FrMnSb (P4/nmm)

The starting structure is a guess, made by putting other elements into another crystal's structure, with its cell estimated from like compounds, by learned potentials and a fit to DFT's volumes.

We optimised the atoms and lattice with plane-wave PBEsol in VASP, keeping the symmetry. We then ran the hybrid HSE06 (VASP) and the hybrid SCAN0 (VASP) on the result.

Computing times, on virtual CPUs of a shared Intel Xeon server
Method | k-points | One run
PBEsol (VASP) | 6×6×3 | 3.2 min on 1 CPU
SCAN0 (VASP) | 3×3×2 | 7.2 min on 6 CPUs
HSE06 (VASP) | 3×3×2 | 4.8 min on 6 CPUs
One run is the wall time to compute the 6-atom cell from scratch, at fixed geometry with those k-points, plus any analysis of its bands, orbitals and charges, which differs between methods.

Spin-orbit coupling is left out of the gap, though the crystal holds Sb. The formation energy's elemental references include antiferromagnetic fcc Mn. The anisotropy is the energy with the spins across an axis, as a mean over such directions, less that with them along it. Here that axis is the magnetic structure's main axis of symmetry. It is the spin-orbit part alone, with no dipolar or shape energy, for a perfectly ordered crystal at 0 K, from the magnetic force theorem on a finer k-mesh than the one listed (in the first method, 10×10×5). In tests on six insulators of Cr or Mn, PBEsol missed by up to 0.25 meV per magnetic atom, so a smaller value's sign is uncertain. SCAN0 is a global hybrid on the meta-GGA SCAN. SCAN0 typically makes a semiconductor's gap 0.7 eV too wide. Bulk FrMnSb was computed with one antiparallel order, which can lower its symmetry. At its relaxed geometry under PBEsol, the parallel order ends about 345 meV per magnetic atom higher, and no other order was tried.

The crystal is tetragonal (P4/nmm). Its primitive cell in POSCAR format:
FrMnSb
1.0
4.5776 0 0
0 4.5776 0
0 0 9.459
Mn Sb Fr
2 2 2
Direct
0 0 0
0.5 0.5 0
0.5 0 0.8453
0 0.5 0.1547
0.5 0 0.3475
0 0.5 0.6525

Band gap (eV): PBEsol gives 0.56, HSE06 gives 1.38, SCAN0 gives 2.02
Formation energy (eV/atom): PBEsol gives −0.118
Volume per atom (Å³): PBEsol gives 33.03
Magnetocrystalline anisotropy (positive for an easy axis), in meV/atom: PBEsol gives 0.216

In PBEsol the gap is nearly direct; the valence edge is mainly Mn d and Sb p.

At 0 K, PBEsol finds no imaginary vibration at the zone centre.